Relaxed structures from a DFT study of one Pb atom on free-standing pristine graphene

They can include metastable forms and reference structures, such as a clean host or a free molecule. Learned potentials proposed many of the starting structures, and made any amorphous part.

A slab (C72Pb), relaxed in r2SCAN+rVV10:
73
Lattice="14.7285 0 0 -7.3642 12.7552 0 0 0 14" pbc="T T F"
C 1.228 0.715 5.55
C 3.683 0.711 5.544
C 6.137 0.711 5.54
C 8.591 0.711 5.541
C 11.046 0.711 5.548
C 0 1.421 5.541
C 2.455 1.421 5.541
C 4.909 1.42 5.541
C 7.364 1.42 5.541
C 9.819 1.419 5.544
C 12.273 1.421 5.544
C 0 2.838 5.533
C 2.455 2.838 5.535
C 4.909 2.837 5.539
C 7.364 2.837 5.542
C 9.819 2.837 5.541
C 12.273 2.838 5.537
C -1.228 3.546 5.533
C 1.227 3.546 5.532
C 3.682 3.546 5.535
C 6.137 3.545 5.54
C 8.591 3.545 5.541
C 11.046 3.546 5.537
C -1.228 4.963 5.53
C 1.227 4.963 5.529
C 3.682 4.963 5.532
C 6.137 4.963 5.539
C 8.592 4.963 5.54
C 11.046 4.963 5.535
C -2.455 5.671 5.531
C 0 5.671 5.528
C 2.454 5.671 5.529
C 4.909 5.671 5.535
C 7.364 5.672 5.542
C 9.819 5.671 5.537
C -2.455 7.088 5.53
C 0 7.088 5.528
C 2.455 7.088 5.529
C 4.909 7.088 5.535
C 7.364 7.088 5.544
C 9.819 7.088 5.536
C -3.682 7.797 5.533
C -1.228 7.797 5.529
C 1.227 7.797 5.528
C 3.682 7.797 5.532
C 6.136 7.796 5.541
C 8.592 7.796 5.542
C -3.681 9.214 5.534
C -1.227 9.214 5.53
C 1.227 9.214 5.53
C 3.681 9.214 5.533
C -4.908 9.922 5.542
C -2.455 9.923 5.533
C 0 9.923 5.531
C 2.454 9.923 5.533
C 4.908 9.922 5.542
C -2.454 11.34 5.536
C 0 11.34 5.535
C 2.454 11.34 5.537
C -3.681 12.049 5.542
C -1.227 12.049 5.537
C 1.227 12.049 5.537
C 3.68 12.049 5.544
C 13.5 0.715 5.552
C 6.134 9.212 5.55
C 8.594 9.211 5.551
C 7.364 9.918 5.577
C -4.906 11.34 5.551
C 4.906 11.339 5.552
C 7.364 11.34 5.59
C -6.132 12.052 5.576
C 6.132 12.052 5.577
Pb 7.366 11.336 8.472

A slab (C72Pb), relaxed in r2SCAN+rVV10:
73
Lattice="14.7285 0 0 -7.3642 12.7552 0 0 0 14" pbc="T T F"
C 1.244 0.719 5.541
C 3.698 0.718 5.532
C 6.152 0.718 5.531
C 8.607 0.718 5.534
C 11.06 0.719 5.544
C 2.471 1.428 5.533
C 4.925 1.427 5.529
C 7.379 1.427 5.531
C 9.833 1.428 5.536
C 0.016 2.845 5.543
C 2.47 2.845 5.532
C 4.925 2.844 5.528
C 7.38 2.844 5.529
C 9.834 2.845 5.535
C 12.288 2.845 5.544
C -1.212 3.554 5.546
C 1.243 3.554 5.535
C 3.698 3.553 5.529
C 6.152 3.553 5.527
C 8.607 3.553 5.531
C 11.061 3.554 5.538
C -1.212 4.97 5.543
C 1.243 4.971 5.536
C 3.698 4.97 5.53
C 6.152 4.97 5.528
C 8.607 4.97 5.531
C 11.062 4.971 5.537
C -2.44 5.679 5.541
C 0.016 5.679 5.54
C 2.47 5.679 5.533
C 4.925 5.679 5.529
C 7.38 5.679 5.53
C 9.834 5.679 5.534
C -2.439 7.096 5.541
C 0.016 7.096 5.54
C 2.47 7.096 5.536
C 4.925 7.096 5.532
C 7.38 7.096 5.532
C 9.835 7.096 5.536
C -3.667 7.805 5.54
C -1.212 7.805 5.542
C 1.243 7.805 5.54
C 3.697 7.804 5.536
C 6.152 7.804 5.533
C 8.607 7.804 5.536
C -3.667 9.222 5.542
C -1.212 9.222 5.541
C 1.243 9.222 5.543
C 3.697 9.221 5.543
C 6.152 9.22 5.542
C 8.608 9.221 5.542
C -4.894 9.93 5.546
C -2.439 9.931 5.54
C 0.015 9.931 5.54
C 2.469 9.93 5.546
C -4.893 11.348 5.542
C -2.439 11.348 5.536
C 0.015 11.348 5.537
C 2.469 11.348 5.544
C -3.666 12.057 5.535
C -1.212 12.057 5.534
C 1.242 12.057 5.537
C 13.517 0.724 5.578
C 0.018 1.43 5.551
C 12.286 1.43 5.553
C 4.924 9.927 5.551
C 7.381 9.927 5.551
C 4.92 11.345 5.578
C 7.385 11.345 5.578
C -6.118 12.057 5.551
C 3.694 12.057 5.553
C 6.152 12.057 5.591
Pb 6.165 12.05 8.473

A slab (C72Pb), relaxed in r2SCAN+rVV10:
73
Lattice="14.7285 0 0 -7.3642 12.7552 0 0 0 14" pbc="T T F"
Pb -6.15 12.052 5.528
C 1.225 0.723 8.43
C -4.907 11.344 8.426
C 7.358 11.344 8.429
C -6.139 12.056 8.416
C -3.681 12.057 8.45
C 3.682 0.718 8.46
C 6.136 0.717 8.466
C 8.59 0.718 8.468
C 11.044 0.717 8.471
C 13.498 0.718 8.466
C -0.005 1.429 8.456
C 2.455 1.429 8.453
C 4.908 1.427 8.466
C 7.362 1.426 8.468
C 9.817 1.426 8.471
C 12.271 1.427 8.472
C -0.003 2.844 8.463
C 2.454 2.844 8.461
C 4.908 2.844 8.467
C 7.362 2.843 8.47
C 9.817 2.843 8.472
C 12.271 2.844 8.471
C -1.23 3.553 8.468
C 1.225 3.553 8.459
C 3.681 3.553 8.466
C 6.135 3.552 8.47
C 8.589 3.552 8.472
C 11.044 3.552 8.472
C -1.229 4.97 8.466
C 1.226 4.969 8.46
C 3.68 4.97 8.465
C 6.135 4.969 8.47
C 8.59 4.969 8.472
C 11.044 4.969 8.471
C -2.457 5.678 8.468
C -0.002 5.678 8.462
C 2.453 5.678 8.461
C 4.907 5.678 8.468
C 7.362 5.678 8.472
C 9.817 5.678 8.471
C -2.456 7.095 8.465
C -0.002 7.095 8.46
C 2.453 7.095 8.461
C 4.907 7.095 8.466
C 7.362 7.095 8.47
C 9.817 7.095 8.469
C -3.684 7.803 8.466
C -1.229 7.804 8.461
C 1.225 7.804 8.459
C 3.68 7.804 8.462
C 6.134 7.803 8.468
C 8.589 7.803 8.469
C -3.684 9.22 8.458
C -1.229 9.221 8.457
C 1.225 9.221 8.46
C 3.68 9.221 8.46
C 6.134 9.22 8.462
C 8.59 9.219 8.462
C -4.911 9.926 8.451
C -2.456 9.929 8.454
C -0.002 9.93 8.46
C 2.452 9.93 8.462
C 4.907 9.929 8.459
C 7.361 9.926 8.454
C -2.455 11.347 8.456
C -0.002 11.347 8.463
C 2.452 11.347 8.465
C 4.906 11.347 8.463
C -1.229 12.056 8.462
C 1.225 12.056 8.466
C 3.679 12.056 8.468
C 6.131 12.057 8.456

A slab (C72Pb), relaxed in r2SCAN+rVV10:
73
Lattice="14.7285 0 0 -7.3642 12.7552 0 0 0 14" pbc="T T F"
C 3.669 0.698 5.547
C 6.12 0.699 5.533
C 8.574 0.699 5.531
C 11.028 0.699 5.532
C 13.48 0.698 5.546
C 4.893 1.408 5.539
C 7.347 1.408 5.533
C 9.801 1.408 5.533
C 12.255 1.408 5.538
C -0.018 2.829 5.546
C 2.438 2.829 5.546
C 4.893 2.825 5.541
C 7.347 2.825 5.536
C 9.801 2.825 5.536
C 12.256 2.825 5.541
C -1.245 3.535 5.538
C 1.21 3.535 5.537
C 3.665 3.535 5.538
C 6.119 3.534 5.538
C 8.574 3.534 5.536
C 11.029 3.534 5.538
C -1.245 4.952 5.532
C 1.21 4.952 5.529
C 3.665 4.952 5.532
C 6.12 4.951 5.536
C 8.574 4.951 5.537
C 11.029 4.951 5.536
C -2.473 5.66 5.532
C -0.018 5.66 5.529
C 2.438 5.66 5.529
C 4.892 5.66 5.532
C 7.347 5.66 5.536
C 9.801 5.66 5.537
C -2.472 7.077 5.531
C -0.017 7.077 5.527
C 2.437 7.077 5.527
C 4.892 7.077 5.531
C 7.347 7.077 5.536
C 9.802 7.077 5.536
C -3.7 7.785 5.533
C -1.245 7.786 5.528
C 1.21 7.786 5.526
C 3.665 7.786 5.528
C 6.119 7.785 5.533
C 8.574 7.786 5.538
C -3.699 9.202 5.533
C -1.245 9.203 5.528
C 1.21 9.203 5.526
C 3.665 9.203 5.528
C 6.119 9.202 5.532
C 8.574 9.202 5.541
C -4.926 9.91 5.538
C -2.472 9.911 5.53
C -0.018 9.911 5.527
C 2.437 9.911 5.527
C 4.892 9.911 5.53
C 7.346 9.91 5.538
C -4.924 11.326 5.546
C -2.471 11.328 5.531
C -0.017 11.328 5.528
C 2.437 11.328 5.528
C 4.891 11.328 5.529
C 7.344 11.326 5.545
C -3.698 12.036 5.538
C -1.244 12.037 5.53
C 1.21 12.037 5.528
C 3.664 12.037 5.53
C 6.118 12.036 5.536
C 1.21 0.699 5.583
C -0.023 1.411 5.571
C 2.442 1.411 5.572
C -6.155 12.031 5.57
Pb 1.207 0.712 8.474
